Relaxed surfaces of BaAuPdLa (Pmmn)

Miller indices refer to the conventional cell with roughly a = 4.1 Å, b = 4.8 Å, c = 11.7 Å. A slab's termination, or an adsorbate's site, needn't be the most stable one. Unless it was free, the lattice is the bulk crystal's, which may come from another functional.

A (001) slab (2 Au, 2 Ba, 2 La and 2 Pd atoms), relaxed in r2SCAN+rVV10:
8
Lattice="4.1917 0 0 0 4.7864 0 0 0 24.4529" pbc="T T F"
Ba 3.144 3.59 7.809
Au 1.048 1.197 8.806
Pd 1.048 3.59 10.546
La 3.144 1.197 11.065
La 1.048 3.59 13.388
Pd 3.144 1.197 13.907
Au 3.144 3.59 15.647
Ba 1.048 1.197 16.644
